Relaxed surfaces of W7Mo (R-3m)

Miller indices refer to the conventional cell with roughly a = 9.0 Å, c = 11.0 Å. A slab's termination, or an adsorbate's site, needn't be the most stable one. Unless it was free, the lattice is the bulk crystal's, which may come from another functional.

A (01-12) slab with Mo16 beyond the crystal's formula (Mo20W28), relaxed in r2SCAN:
48
Lattice="6.3332 0 0 0 8.9563 0 0 0 25.9384" pbc="T T F"
Mo 0.791 0 7.474
Mo 3.958 0 7.474
Mo 2.375 2.24 7.467
Mo 5.542 2.233 7.47
Mo 0.792 4.478 7.478
Mo 3.958 4.478 7.476
Mo 2.375 6.716 7.467
Mo 5.542 6.723 7.47
Mo 2.374 0 9.601
W 5.541 0 9.604
W 0.793 2.239 9.603
W 3.956 2.236 9.602
W 2.374 4.478 9.603
W 5.541 4.478 9.604
W 0.793 6.717 9.603
W 3.956 6.72 9.602
W 0.792 0 11.848
W 3.957 0 11.848
W 2.375 2.24 11.848
W 5.541 2.24 11.848
Mo 3.958 4.478 11.847
W 2.375 6.717 11.848
W 5.541 6.717 11.848
W 0.792 4.478 11.851
W 2.375 0 14.09
W 5.54 0 14.09
W 0.792 2.24 14.09
W 3.957 2.24 14.09
Mo 2.374 4.478 14.092
W 5.541 4.478 14.087
W 0.792 6.717 14.09
W 3.957 6.717 14.09
W 0.791 0 16.334
Mo 3.958 0 16.337
W 2.376 2.236 16.337
W 5.54 2.239 16.335
W 0.791 4.478 16.335
W 3.958 4.478 16.336
W 2.376 6.72 16.337
W 5.54 6.717 16.335
Mo 2.375 0 18.464
Mo 5.542 0 18.465
Mo 0.791 2.233 18.468
Mo 3.958 2.24 18.471
Mo 2.374 4.478 18.462
Mo 5.541 4.478 18.461
Mo 0.791 6.723 18.468
Mo 3.958 6.716 18.471

A (01-12) slab with W16 beyond the crystal's formula (Mo10W86), relaxed in r2SCAN:
96
Lattice="6.3332 0 0 0 17.9127 0 0 0 25.9384" pbc="T T F"
W 0.792 0 7.45
W 3.958 0 7.449
W 2.375 2.242 7.443
W 5.542 2.239 7.446
W 3.959 4.482 7.45
W 2.371 6.715 7.45
Mo 3.961 8.956 7.432
W 2.371 11.198 7.45
W 3.959 13.431 7.45
W 2.375 15.671 7.443
W 5.542 15.674 7.446
W 0.792 4.479 7.454
W 5.547 6.718 7.453
W 0.793 8.956 7.456
W 5.547 11.194 7.453
W 0.792 13.434 7.454
Mo 2.375 0 9.6
W 5.542 0 9.603
W 0.793 2.238 9.603
W 3.957 2.236 9.601
W 2.376 4.478 9.605
W 5.541 4.478 9.606
W 0.793 6.718 9.606
W 3.957 6.722 9.602
Mo 2.375 8.956 9.597
W 5.541 8.956 9.599
W 0.793 11.195 9.606
W 3.957 11.191 9.602
W 2.376 13.435 9.605
W 5.541 13.435 9.606
W 0.793 15.674 9.603
W 3.957 15.677 9.601
W 0.792 0 11.849
W 3.957 0 11.848
W 2.376 2.24 11.849
W 5.54 2.24 11.849
Mo 3.959 4.478 11.847
W 2.376 6.717 11.848
W 5.54 6.717 11.848
W 0.793 8.956 11.849
W 3.957 8.956 11.848
W 2.376 11.196 11.848
W 5.54 11.196 11.848
Mo 3.959 13.434 11.847
W 2.376 15.673 11.849
W 5.54 15.673 11.849
W 0.792 4.478 11.852
W 0.792 13.435 11.852
W 2.375 0 14.09
W 5.54 0 14.089
W 0.792 2.24 14.09
W 3.957 2.24 14.09
Mo 2.374 4.478 14.091
W 5.54 4.478 14.086
W 0.792 6.717 14.09
W 3.957 6.717 14.09
W 2.375 8.956 14.091
W 5.54 8.956 14.089
W 0.792 11.196 14.09
W 3.957 11.196 14.09
Mo 2.374 13.434 14.091
W 5.54 13.435 14.086
W 0.792 15.673 14.09
W 3.957 15.673 14.09
W 0.791 0 16.336
Mo 3.958 0 16.338
W 2.376 2.236 16.337
W 5.539 2.238 16.335
W 0.792 4.478 16.332
W 3.957 4.478 16.333
W 2.376 6.722 16.337
W 5.54 6.718 16.332
W 0.791 8.956 16.34
Mo 3.958 8.956 16.341
W 2.376 11.191 16.337
W 5.54 11.195 16.332
W 0.792 13.435 16.332
W 3.957 13.435 16.333
W 2.376 15.677 16.337
W 5.539 15.674 16.335
W 2.374 0 18.489
W 5.54 0 18.489
W 0.79 2.239 18.492
W 3.958 2.242 18.495
W 2.373 4.482 18.488
W 5.54 4.479 18.484
W 0.786 6.718 18.486
W 3.962 6.715 18.489
Mo 2.372 8.956 18.506
W 5.54 8.956 18.482
W 0.786 11.194 18.486
W 3.962 11.198 18.489
W 2.373 13.431 18.488
W 5.54 13.434 18.484
W 0.79 15.674 18.492
W 3.958 15.671 18.495
